Relaxed structures from a DFT study of interstitial H in amorphous InGaZnO4

They can include metastable forms and reference structures, such as a clean host or a free molecule. Learned potentials proposed many of the starting structures, and made any amorphous part.

A periodic cell (Ga24HIn24O96Zn24, charge +1), relaxed in r2SCAN:
169
Lattice="12.8387 0 0 0 12.8387 0 0 0 12.8387" pbc="T T T"
O 2.432 6.106 0.132
O 12.609 9.386 0.141
In 12.67 12.586 0.175
In 6.58 12.188 0.345
O 9.791 6.505 0.441
O 7.094 9.963 0.526
Zn 3.085 10.572 0.469
Zn 11.38 2.757 0.591
O 6.614 3.863 0.564
O 9.911 9.671 0.556
In 0.789 7.683 0.702
In 8.469 8.165 0.675
In 1.601 2.381 0.837
Ga 5.116 2.709 0.91
Zn 9.4 11.529 0.875
O 2.735 8.574 0.974
O 5.455 0.966 1.092
O 5.026 6.092 1.097
H 6.59 4.464 1.34
O 1.541 11.663 1.296
O 4.797 11.168 1.4
O 12.616 1.52 1.59
Ga 3.402 5.244 1.578
O 11.209 11.911 1.564
Zn 8.589 3.483 1.65
Zn 11.582 9.966 1.732
Zn 10.892 5.975 1.962
O 7.963 12.246 1.975
O 1.927 4.044 2.096
O 10.558 3.98 2.089
O 12.732 6.673 2.307
Zn 4.257 12.774 2.278
O 2.676 1.226 2.369
O 4.596 3.634 2.464
In 6.224 9.909 2.478
O 7.589 8.154 2.594
Zn 6.04 6.733 2.735
O 7.549 5.092 2.778
Ga 3.083 8.163 2.821
O 7.53 2.302 2.859
Ga 1.724 12.471 2.925
Zn 11.687 0.369 2.993
O 2.847 6.324 3.045
Ga 8.3 0.687 3.248
O 4.862 8.43 3.161
O 10.025 6.665 3.534
O 1.675 9.089 3.498
O 11.288 9.322 3.528
O 10.126 1.367 3.608
In 0.796 5.226 3.602
In 2.985 2.826 3.659
Ga 10.689 3.157 3.741
Zn 9.286 8.41 3.716
In 6.255 3.692 3.806
Zn 12.804 8.155 3.825
O 3.23 11.948 3.95
O 0.376 12.765 4.068
Ga 8.714 5.614 4.151
O 12.371 3.614 4.32
O 5.388 5.677 4.357
O 6.088 10.57 4.426
O 9.32 3.939 4.743
O 2.347 4.377 4.84
O 8.203 12.661 4.848
O 4.451 2.014 4.892
Zn 2.245 10.292 4.876
Ga 3.591 5.777 4.956
O 0.086 6.66 5.01
Zn 5.074 8.976 5.152
O 8.969 9.491 5.217
Zn 4.189 0.066 5.388
O 3.421 7.512 5.46
In 10.932 10.084 5.519
Ga 7.073 11.458 5.684
O 10.992 12.11 5.71
Zn 9.753 0.661 5.762
O 6.714 3.744 5.838
O 8.178 6.302 5.774
O 0.612 10.369 5.98
O 3.689 10.052 6.212
In 0.13 12.406 6.182
Ga 8.488 3.312 6.285
In 12.517 3.233 6.373
In 6.171 6.074 6.43
O 5.842 12.767 6.426
O 10.643 2.413 6.503
O 6.138 8.159 6.546
O 0.641 1.487 6.739
In 4.803 3.038 6.68
O 4.222 5.057 6.728
Zn 8.031 8.726 6.701
Ga 12.754 6.503 6.779
O 2.773 12.711 6.896
O 8.406 1.557 7.025
O 0.717 4.809 7.144
O 11.416 8.997 7.21
In 3.034 8.219 7.322
O 7.413 10.598 7.307
Zn 9.329 6.064 7.352
Ga 6.823 0.855 7.69
O 11.231 5.918 7.691
O 0.944 7.764 7.662
Ga 3.296 11.148 7.655
O 3.085 2.72 7.831
Ga 0.231 9.758 7.845
Ga 2.042 1.254 7.886
O 8.73 4.229 7.886
O 5.984 2.418 8.248
O 12.526 11.557 8.212
In 2.419 4.624 8.296
O 8.861 7.731 8.259
Zn 5.981 9.745 8.284
In 9.985 2.28 8.504
O 2.12 9.939 8.465
O 6.219 5.937 8.634
O 2.963 6.53 8.775
O 4.556 8.553 8.867
Zn 10.509 8.754 8.909
O 4.544 11.218 8.976
O 11.936 3.148 9.084
Ga 11.758 4.996 9.206
O 7.127 0.087 9.306
In 7.009 3.936 9.334
Ga 4.721 6.768 9.335
O 10.29 0.467 9.502
O 1.369 0.778 9.52
Ga 1.031 7.563 9.59
Ga 11.381 11.831 9.587
O 0.535 5.77 9.716
O 12.611 8.97 9.703
O 10.025 10.521 9.824
Zn 5.342 12.66 10.038
O 8.684 2.696 10.128
In 8.043 7.386 10.147
O 7.126 9.366 10.058
In 8.098 11.294 10.08
Zn 3.528 9.844 10.169
O 2.289 3.713 10.313
O 10.625 5.193 10.629
O 3.992 1.044 10.665
In 0.15 2.134 10.66
O 5.435 3.826 10.78
O 7.769 5.354 10.834
Ga 2.437 0.063 10.901
Ga 3.873 2.907 10.928
O 10.038 8.022 10.857
O 2.006 8.211 11.047
O 4.495 6.528 11.123
Zn 0.745 9.969 11.23
O 6.101 11.412 11.344
O 12.143 11.408 11.273
In 9.476 1.208 11.407
Zn 9.192 4.167 11.427
O 2.437 11.127 11.356
In 1.223 5.101 11.613
Zn 10.877 9.738 11.659
Ga 10.842 6.632 11.765
Ga 6.207 9.465 11.758
O 11.498 1.286 11.896
O 4.403 9.234 11.884
O 8.587 12.308 12.033
O 1.411 0.96 12.127
In 6.032 5.549 12.089
O 7.019 7.614 12.066
O 12.585 6.507 12.217
Ga 3.451 7.639 12.204
O 0.215 3.474 12.358
O 9.416 2.855 12.828
O 3.575 3.107 12.797

A periodic cell (Ga24HIn24O96Zn24, charge +1), relaxed in HSE06:
169
Lattice="12.8387 0 0 0 12.8387 0 0 0 12.8387" pbc="T T T"
O 2.442 6.106 0.101
O 12.611 9.366 0.149
In 12.675 12.592 0.183
O 9.816 6.55 0.448
In 6.575 12.189 0.371
O 7.082 9.973 0.542
Zn 3.071 10.575 0.474
Zn 11.387 2.767 0.593
O 6.613 3.861 0.56
O 9.9 9.691 0.561
In 0.789 7.669 0.703
In 8.475 8.184 0.681
In 1.607 2.382 0.831
Ga 5.122 2.702 0.91
Zn 9.407 11.555 0.874
O 2.723 8.562 0.961
O 5.456 0.961 1.101
O 5.035 6.062 1.083
H 6.573 4.464 1.328
O 1.534 11.68 1.31
O 4.79 11.166 1.407
O 12.627 1.53 1.587
Zn 8.586 3.478 1.637
Ga 3.397 5.254 1.558
O 11.222 11.914 1.56
Zn 11.577 9.97 1.738
Zn 10.884 5.974 1.974
O 7.975 12.276 1.964
O 1.943 4.046 2.077
O 10.552 3.972 2.099
O 12.742 6.661 2.304
Zn 4.248 12.772 2.285
O 2.667 1.24 2.372
O 4.617 3.615 2.467
In 6.202 9.891 2.473
O 7.588 8.155 2.58
Zn 6.039 6.723 2.728
O 7.556 5.09 2.789
Ga 3.078 8.157 2.811
O 7.54 2.305 2.862
Ga 1.714 12.494 2.934
Zn 11.692 0.376 2.984
O 2.848 6.323 3.024
O 4.855 8.419 3.148
Ga 8.303 0.693 3.255
O 1.684 9.082 3.504
O 11.301 9.313 3.542
O 10.129 1.366 3.614
In 3.003 2.838 3.642
In 0.8 5.219 3.591
O 10.02 6.645 3.551
Ga 10.686 3.154 3.748
Zn 9.275 8.387 3.719
In 6.267 3.699 3.792
Zn 12.817 8.142 3.839
O 3.216 11.966 3.954
O 0.366 12.77 4.076
Ga 8.72 5.588 4.167
O 12.368 3.615 4.314
O 5.382 5.666 4.346
O 6.09 10.556 4.407
O 9.323 3.915 4.761
O 2.341 4.38 4.808
O 8.198 12.655 4.843
O 4.41 2.012 4.91
Ga 3.59 5.771 4.947
Zn 2.246 10.299 4.877
O 0.095 6.632 5.012
Zn 5.073 8.965 5.153
O 8.978 9.45 5.227
Zn 4.163 0.083 5.413
O 3.409 7.498 5.461
In 10.909 10.078 5.515
Ga 7.047 11.463 5.668
O 10.982 12.089 5.723
Zn 9.755 0.656 5.76
O 6.699 3.718 5.814
O 8.172 6.248 5.789
O 0.634 10.398 6
O 3.688 10.039 6.219
In 0.104 12.406 6.187
In 12.54 3.204 6.345
Ga 8.459 3.315 6.292
In 6.159 6.05 6.415
O 5.85 12.783 6.414
O 10.681 2.388 6.524
O 6.136 8.113 6.514
O 0.662 1.468 6.731
In 4.796 3.029 6.678
O 4.213 5.033 6.696
Zn 8.001 8.72 6.706
Ga 12.772 6.467 6.78
O 2.803 12.709 6.942
O 8.417 1.562 7.022
O 0.712 4.769 7.159
O 11.416 9.043 7.215
In 3.03 8.204 7.316
O 7.374 10.579 7.27
Zn 9.329 6.062 7.372
Ga 6.833 0.856 7.683
O 11.241 5.917 7.692
O 0.94 7.75 7.654
Ga 3.291 11.125 7.662
O 3.086 2.717 7.832
Ga 0.229 9.778 7.846
Ga 2.046 1.252 7.897
O 8.728 4.216 7.886
O 6 2.423 8.227
O 12.527 11.574 8.23
In 2.429 4.616 8.287
O 8.853 7.73 8.284
Zn 5.971 9.776 8.316
In 9.991 2.29 8.499
O 2.117 9.918 8.461
O 6.178 5.876 8.593
O 2.975 6.514 8.748
O 4.561 8.537 8.844
Zn 10.498 8.787 8.903
O 4.531 11.201 8.991
O 11.915 3.157 9.133
Ga 11.761 5.002 9.21
O 7.115 0.057 9.284
In 7 3.94 9.327
Ga 4.725 6.756 9.312
O 10.316 0.5 9.521
O 1.365 0.809 9.535
Ga 1.019 7.574 9.575
Ga 11.375 11.842 9.598
O 0.531 5.784 9.719
O 12.614 8.983 9.698
O 10.007 10.551 9.834
Zn 5.335 12.647 10.045
O 8.682 2.702 10.117
O 7.135 9.39 10.082
In 8.094 11.317 10.136
In 8.077 7.423 10.184
Zn 3.509 9.821 10.168
O 2.332 3.754 10.308
O 10.62 5.232 10.623
O 3.984 1.046 10.66
In 0.119 2.119 10.673
O 5.453 3.816 10.789
O 7.754 5.385 10.813
Ga 2.428 0.073 10.907
Ga 3.883 2.91 10.929
O 10.057 8.042 10.868
O 2.022 8.218 11.011
O 4.524 6.548 11.108
Zn 0.739 9.972 11.23
O 12.136 11.414 11.286
In 9.482 1.237 11.406
Zn 9.188 4.188 11.39
O 2.428 11.137 11.357
O 6.117 11.43 11.37
In 1.231 5.098 11.593
Zn 10.88 9.753 11.671
Ga 10.861 6.651 11.772
Ga 6.206 9.474 11.772
O 11.493 1.283 11.919
O 4.406 9.232 11.881
O 8.59 12.35 12.036
O 1.402 0.96 12.133
In 6.033 5.546 12.074
O 7.04 7.631 12.078
O 12.602 6.501 12.214
Ga 3.446 7.64 12.177
O 0.235 3.472 12.341
O 9.427 2.887 12.806
O 3.585 3.086 12.795

A periodic cell (Ga24HIn24O96Zn24, charge -1), relaxed in r2SCAN:
169
Lattice="12.8387 0 0 0 12.8387 0 0 0 12.8387" pbc="T T T"
O 2.422 6.084 0.146
O 12.63 9.384 0.143
In 12.632 12.594 0.15
In 6.546 12.243 0.337
H 7.571 4.76 0.525
O 9.829 6.587 0.496
O 7.103 10.019 0.53
Zn 3.081 10.571 0.468
Zn 11.309 2.778 0.561
O 9.932 9.72 0.552
Ga 4.937 2.672 0.658
In 0.812 7.678 0.692
In 8.499 8.221 0.674
In 1.492 2.389 0.864
Zn 9.383 11.567 0.853
O 2.757 8.564 1.002
O 5.386 0.989 1.122
O 4.979 6.199 1.189
O 1.505 11.641 1.309
O 4.778 11.182 1.412
Zn 8.548 3.795 1.549
O 12.523 1.531 1.589
Ga 3.392 5.24 1.595
O 11.194 11.921 1.566
Zn 11.609 9.985 1.73
O 7.961 12.347 1.93
Zn 10.929 6.028 1.997
O 1.896 4.046 2.146
O 10.53 4.042 2.099
O 4.626 3.653 2.278
O 12.772 6.699 2.345
Zn 4.222 12.784 2.3
O 2.613 1.216 2.377
In 6.214 9.934 2.469
O 7.623 8.235 2.6
O 7.583 2.44 2.727
Zn 6.086 6.76 2.775
Ga 3.096 8.152 2.84
O 7.57 5.264 2.903
Ga 1.693 12.446 2.937
Zn 11.658 0.378 2.997
O 2.836 6.322 3.076
Ga 8.286 0.807 3.189
O 4.87 8.455 3.199
O 1.693 9.081 3.531
O 11.33 9.336 3.534
O 10.118 1.411 3.622
In 3.038 2.841 3.6
In 0.81 5.216 3.641
O 10.093 6.709 3.606
Ga 10.683 3.204 3.741
In 6.269 3.775 3.675
Zn 9.32 8.454 3.696
Zn 12.824 8.133 3.859
O 3.204 11.938 3.962
O 0.335 12.733 4.074
Ga 8.768 5.677 4.237
O 12.361 3.632 4.367
O 5.359 5.686 4.361
O 6.085 10.619 4.408
O 4.475 1.997 4.824
O 9.35 3.983 4.787
O 2.391 4.346 4.848
O 8.157 12.744 4.785
Zn 2.233 10.268 4.925
Ga 3.584 5.774 4.992
O 0.137 6.64 5.062
Zn 5.066 9.033 5.154
O 9.002 9.519 5.214
Zn 4.166 0.074 5.387
O 3.423 7.501 5.518
In 10.975 10.062 5.546
Zn 9.751 0.683 5.717
O 6.705 3.724 5.737
Ga 7.08 11.498 5.662
O 10.954 12.095 5.731
O 8.185 6.369 5.833
O 0.582 10.352 6
O 3.685 10.027 6.24
In 0.093 12.393 6.2
Ga 8.445 3.314 6.269
In 12.528 3.251 6.443
In 6.164 6.144 6.427
O 5.826 12.776 6.415
O 10.659 2.404 6.52
O 6.148 8.233 6.535
In 4.826 3.044 6.622
O 4.27 5.08 6.747
Zn 8.066 8.752 6.698
O 0.591 1.455 6.78
Ga 0.02 6.42 6.837
O 2.748 12.653 6.88
O 8.406 1.55 6.992
O 0.838 4.76 7.23
O 11.415 9.005 7.265
O 7.403 10.619 7.286
Zn 9.352 6.052 7.39
In 3.099 8.158 7.412
Ga 6.834 0.842 7.674
O 3.067 2.641 7.652
O 11.267 5.826 7.655
O 0.968 7.759 7.684
Ga 3.304 11.122 7.681
Ga 2.033 1.204 7.875
O 8.676 4.233 7.864
Ga 0.245 9.728 7.891
O 6.017 2.41 8.189
O 12.531 11.543 8.233
O 8.888 7.745 8.256
Zn 5.975 9.653 8.273
In 2.601 4.508 8.413
In 9.94 2.293 8.498
O 2.143 9.913 8.499
O 6.338 6.114 8.606
O 2.886 6.502 8.909
O 4.582 8.411 8.952
Zn 10.504 8.747 8.951
O 4.57 11.175 8.983
O 11.881 3.146 9.109
Ga 11.722 4.989 9.249
O 7.096 0.079 9.292
In 6.846 4.012 9.273
O 10.221 0.439 9.462
O 1.408 0.739 9.524
Ga 4.693 6.487 9.46
O 4.591 4.294 9.611
Ga 1.102 7.531 9.624
Ga 11.368 11.844 9.591
O 12.673 8.96 9.74
O 0.428 5.818 9.814
O 10.023 10.523 9.827
O 7.123 9.391 10.044
Zn 5.311 12.678 10.04
O 8.595 2.689 10.091
In 7.943 7.356 10.078
In 8.099 11.31 10.056
Zn 3.575 9.789 10.194
O 2.054 3.577 10.336
O 10.53 5.212 10.629
O 4.03 1.14 10.691
In 0.215 2.173 10.652
O 7.642 5.319 10.76
Ga 2.49 0.12 10.938
Ga 3.939 3.098 10.923
O 10.025 8.021 10.857
O 2.04 8.183 11.123
Zn 0.789 9.987 11.23
O 4.661 6.492 11.289
O 12.139 11.388 11.267
In 9.46 1.231 11.376
Zn 9.076 4.155 11.378
O 2.486 11.154 11.362
O 6.077 11.435 11.351
In 1.173 5.067 11.656
Zn 10.899 9.723 11.651
O 11.498 1.268 11.823
Ga 10.819 6.632 11.777
Ga 6.23 9.486 11.759
O 4.431 9.229 11.927
O 5.661 3.427 11.979
O 8.573 12.326 12.005
O 1.377 0.933 12.145
O 7.09 7.661 12.066
O 12.535 6.454 12.318
Ga 3.525 7.599 12.262
O 0.105 3.483 12.409
In 6.201 5.552 12.391
O 9.404 2.865 12.796
O 3.264 3.124 12.76

A periodic cell (Ga24HIn24O96Zn24, charge -1), relaxed in HSE06:
169
Lattice="12.8387 0 0 0 12.8387 0 0 0 12.8387" pbc="T T T"
O 2.427 6.083 0.127
In 12.632 12.607 0.149
O 12.633 9.368 0.153
In 6.539 12.24 0.359
H 7.599 4.817 0.508
O 9.853 6.628 0.503
O 7.09 10.023 0.541
Zn 3.066 10.575 0.473
Zn 11.317 2.788 0.556
O 9.92 9.734 0.553
Ga 4.934 2.663 0.673
In 0.809 7.668 0.703
In 8.502 8.232 0.673
Zn 9.386 11.588 0.842
In 1.495 2.391 0.864
O 2.746 8.552 0.992
O 5.379 0.979 1.127
O 4.988 6.165 1.182
O 1.497 11.661 1.318
O 4.771 11.176 1.417
Zn 8.552 3.784 1.537
O 12.531 1.537 1.581
Ga 3.389 5.245 1.587
O 11.201 11.927 1.553
Zn 11.6 9.993 1.732
O 7.969 12.372 1.915
Zn 10.919 6.026 2.011
O 1.906 4.048 2.139
O 10.53 4.037 2.109
O 4.632 3.637 2.291
O 12.78 6.685 2.347
Zn 4.209 12.777 2.307
O 2.603 1.229 2.384
In 6.197 9.916 2.462
O 7.623 8.234 2.583
O 7.581 2.44 2.719
Zn 6.087 6.748 2.765
Ga 3.096 8.145 2.831
O 7.58 5.255 2.909
Ga 1.679 12.469 2.944
Zn 11.658 0.386 2.982
O 2.84 6.321 3.065
Ga 8.286 0.813 3.187
O 4.866 8.447 3.19
O 1.705 9.068 3.539
O 11.343 9.326 3.543
O 10.119 1.413 3.624
In 3.045 2.849 3.593
In 0.818 5.211 3.638
O 10.084 6.69 3.623
Ga 10.683 3.203 3.748
In 6.277 3.783 3.659
Zn 9.312 8.433 3.698
Zn 12.837 8.117 3.868
O 3.186 11.952 3.964
O 0.32 12.735 4.079
Ga 8.769 5.651 4.251
O 12.362 3.634 4.364
O 5.362 5.681 4.356
O 6.09 10.611 4.388
O 4.427 1.993 4.847
O 9.354 3.962 4.807
O 2.392 4.35 4.828
O 8.152 12.744 4.774
Zn 2.228 10.276 4.924
Ga 3.591 5.766 4.99
O 0.145 6.615 5.069
Zn 5.064 9.031 5.154
O 9.019 9.485 5.221
Zn 4.142 0.087 5.41
O 3.428 7.483 5.53
In 10.966 10.056 5.539
Ga 7.058 11.509 5.646
Zn 9.753 0.68 5.709
O 6.689 3.683 5.702
O 10.943 12.076 5.742
O 8.171 6.323 5.842
O 0.59 10.379 6.012
O 3.679 10.015 6.242
In 0.065 12.396 6.205
Ga 8.409 3.314 6.271
In 12.557 3.223 6.418
In 6.15 6.147 6.419
O 5.837 12.796 6.403
O 10.707 2.373 6.54
O 6.149 8.216 6.518
In 4.82 3.038 6.619
O 4.281 5.061 6.728
Zn 8.05 8.759 6.699
O 0.627 1.438 6.758
Ga 0.031 6.39 6.843
O 2.784 12.651 6.921
O 8.421 1.555 6.985
O 0.83 4.727 7.247
O 11.417 9.038 7.266
O 7.374 10.612 7.251
Zn 9.35 6.051 7.398
In 3.089 8.143 7.409
Ga 6.848 0.847 7.666
O 3.073 2.641 7.668
O 11.273 5.837 7.669
O 0.965 7.743 7.684
Ga 3.301 11.099 7.686
Ga 2.043 1.2 7.883
O 8.672 4.225 7.857
Ga 0.24 9.746 7.892
O 6.042 2.425 8.162
O 12.528 11.557 8.246
O 8.879 7.744 8.271
Zn 5.968 9.667 8.283
In 2.605 4.493 8.432
In 9.953 2.299 8.49
O 2.135 9.896 8.491
O 6.314 6.09 8.579
O 2.901 6.479 8.886
O 4.575 8.402 8.932
Zn 10.491 8.773 8.943
O 4.558 11.157 8.995
O 11.87 3.153 9.152
O 7.086 0.054 9.27
In 6.841 4.029 9.252
Ga 11.727 4.994 9.255
Ga 4.696 6.492 9.448
O 10.238 0.461 9.47
O 1.409 0.763 9.533
O 4.6 4.269 9.629
Ga 1.087 7.541 9.614
Ga 11.36 11.852 9.599
O 12.671 8.97 9.735
O 0.432 5.826 9.82
O 10.004 10.546 9.833
Zn 5.308 12.661 10.041
O 8.607 2.693 10.077
In 7.967 7.381 10.103
O 7.127 9.407 10.056
In 8.091 11.329 10.101
Zn 3.556 9.77 10.193
O 2.057 3.586 10.351
O 10.534 5.239 10.632
O 4.026 1.13 10.694
In 0.215 2.181 10.662
O 7.629 5.337 10.736
Ga 2.48 0.125 10.943
Ga 3.944 3.087 10.936
O 10.032 8.033 10.863
O 2.058 8.191 11.086
Zn 0.777 9.989 11.234
Zn 9.073 4.169 11.348
O 4.675 6.506 11.277
O 12.127 11.392 11.278
In 9.476 1.254 11.368
O 2.473 11.16 11.366
O 6.098 11.447 11.371
In 1.171 5.072 11.652
Zn 10.893 9.734 11.658
O 11.505 1.275 11.826
Ga 10.832 6.648 11.783
Ga 6.228 9.491 11.766
O 4.434 9.225 11.923
O 5.659 3.432 12.01
O 8.579 12.363 12.001
O 1.371 0.938 12.148
O 7.106 7.675 12.068
Ga 3.517 7.6 12.239
O 12.549 6.464 12.312
O 0.12 3.489 12.411
In 6.197 5.545 12.375
O 9.417 2.884 12.775
O 3.268 3.1 12.767

A periodic cell (Ga24HIn24O96Zn24, charge +1), relaxed in r2SCAN:
169
Lattice="12.8387 0 0 0 12.8387 0 0 0 12.8387" pbc="T T T"
O 2.507 6.085 0.147
O 12.623 9.392 0.149
In 12.654 12.604 0.165
In 6.568 12.221 0.318
O 6.612 3.887 0.5
O 9.814 6.543 0.453
O 7.092 9.969 0.515
Zn 3.082 10.581 0.472
Zn 11.347 2.78 0.592
O 9.914 9.692 0.556
In 0.808 7.702 0.729
In 8.475 8.185 0.679
In 1.6 2.373 0.835
Ga 5.207 2.757 0.881
Zn 9.385 11.547 0.876
O 2.77 8.559 0.975
O 5.444 0.988 1.081
O 5.129 5.977 1.246
O 1.527 11.658 1.289
H 5.713 5.208 1.433
O 4.791 11.191 1.391
Zn 8.389 3.62 1.497
O 12.594 1.537 1.577
Ga 3.347 5.176 1.615
O 11.196 11.929 1.558
Zn 11.591 9.992 1.728
Zn 10.883 5.982 1.982
O 7.932 12.261 1.967
O 1.879 4.023 2.118
O 10.484 4.016 2.055
Zn 4.24 12.807 2.249
O 12.739 6.679 2.314
O 2.652 1.217 2.372
O 4.565 3.648 2.466
In 6.241 9.978 2.475
O 7.641 8.249 2.624
O 7.517 2.356 2.833
O 7.557 5.235 2.849
Ga 3.106 8.155 2.836
Ga 1.713 12.451 2.925
Zn 11.679 0.393 2.983
O 2.858 6.317 3.043
Zn 6.18 6.865 2.956
Ga 8.272 0.733 3.222
O 4.889 8.457 3.157
O 1.685 9.081 3.485
O 11.311 9.35 3.531
O 10.105 1.379 3.592
In 0.766 5.222 3.616
O 10.079 6.697 3.582
In 2.97 2.808 3.672
Ga 10.635 3.178 3.686
Zn 9.347 8.455 3.714
In 6.279 3.777 3.755
Zn 12.807 8.157 3.83
O 3.217 11.926 3.944
O 0.359 12.761 4.059
Ga 8.763 5.653 4.202
O 12.324 3.624 4.289
O 5.374 5.715 4.394
O 6.093 10.59 4.431
O 9.322 3.955 4.761
O 2.329 4.377 4.838
O 8.194 12.684 4.818
O 4.397 1.978 4.912
Zn 2.243 10.284 4.874
Ga 3.569 5.78 4.975
O 0.095 6.669 5.022
Zn 5.079 9.013 5.161
O 8.994 9.514 5.231
Zn 4.182 0.04 5.381
O 3.405 7.523 5.457
In 10.959 10.094 5.538
Zn 9.758 0.673 5.718
Ga 7.095 11.469 5.681
O 10.995 12.116 5.737
O 6.691 3.755 5.806
O 8.179 6.341 5.808
O 0.616 10.374 5.98
O 3.689 10.05 6.214
In 0.138 12.418 6.181
In 12.515 3.236 6.337
Ga 8.455 3.307 6.268
In 6.163 6.084 6.449
O 5.84 12.752 6.417
O 10.662 2.387 6.495
O 6.136 8.177 6.547
O 0.664 1.502 6.713
In 4.787 3.04 6.659
O 4.199 5.061 6.733
Zn 8.046 8.724 6.695
Ga 12.752 6.513 6.791
O 2.764 12.705 6.898
O 8.403 1.557 7
O 0.704 4.806 7.151
O 11.451 8.977 7.21
In 3.062 8.207 7.339
O 7.428 10.604 7.308
Zn 9.332 6.066 7.377
Ga 6.823 0.848 7.668
O 11.235 5.938 7.716
O 0.973 7.753 7.671
Ga 3.302 11.149 7.653
O 3.091 2.724 7.848
Ga 2.045 1.261 7.883
O 8.727 4.228 7.858
Ga 0.254 9.758 7.85
O 5.988 2.412 8.206
O 12.54 11.554 8.214
In 2.412 4.623 8.308
O 8.876 7.748 8.265
Zn 5.995 9.735 8.276
In 9.999 2.255 8.478
O 2.138 9.934 8.47
O 6.216 5.937 8.625
O 2.981 6.519 8.819
O 4.573 8.541 8.888
Zn 10.535 8.75 8.907
O 4.559 11.219 8.965
O 11.935 3.142 9.084
Ga 11.779 4.988 9.206
O 7.128 0.095 9.293
In 7.023 3.921 9.279
Ga 4.738 6.754 9.373
O 10.271 0.443 9.489
O 1.371 0.781 9.516
Ga 1.041 7.555 9.594
Ga 11.386 11.828 9.581
O 0.554 5.763 9.727
O 12.634 8.972 9.704
O 10.032 10.513 9.818
Zn 5.346 12.671 10.026
O 8.693 2.687 10.088
O 7.141 9.371 10.065
In 8.109 11.305 10.058
In 8.081 7.408 10.158
Zn 3.55 9.868 10.164
O 2.269 3.697 10.329
O 3.995 1.047 10.672
In 0.166 2.155 10.661
O 5.399 3.858 10.665
O 10.68 5.19 10.656
O 7.83 5.351 10.747
Ga 2.438 0.066 10.897
Ga 3.87 2.912 10.938
O 10.077 8.021 10.859
O 2.006 8.198 11.057
O 4.567 6.533 11.184
Zn 0.745 9.975 11.233
O 6.098 11.418 11.331
O 12.14 11.407 11.273
In 9.477 1.213 11.394
Zn 9.228 4.15 11.374
O 2.439 11.127 11.352
In 1.242 5.103 11.635
Zn 10.874 9.749 11.66
Ga 10.877 6.637 11.784
Ga 6.217 9.471 11.752
O 11.502 1.294 11.873
O 4.411 9.244 11.874
In 6.132 5.457 12.013
O 8.582 12.316 12.023
O 1.414 0.96 12.125
O 7.043 7.588 12.073
O 12.626 6.521 12.234
Ga 3.447 7.657 12.171
O 0.217 3.483 12.372
O 9.41 2.862 12.798
O 3.598 3.135 12.81
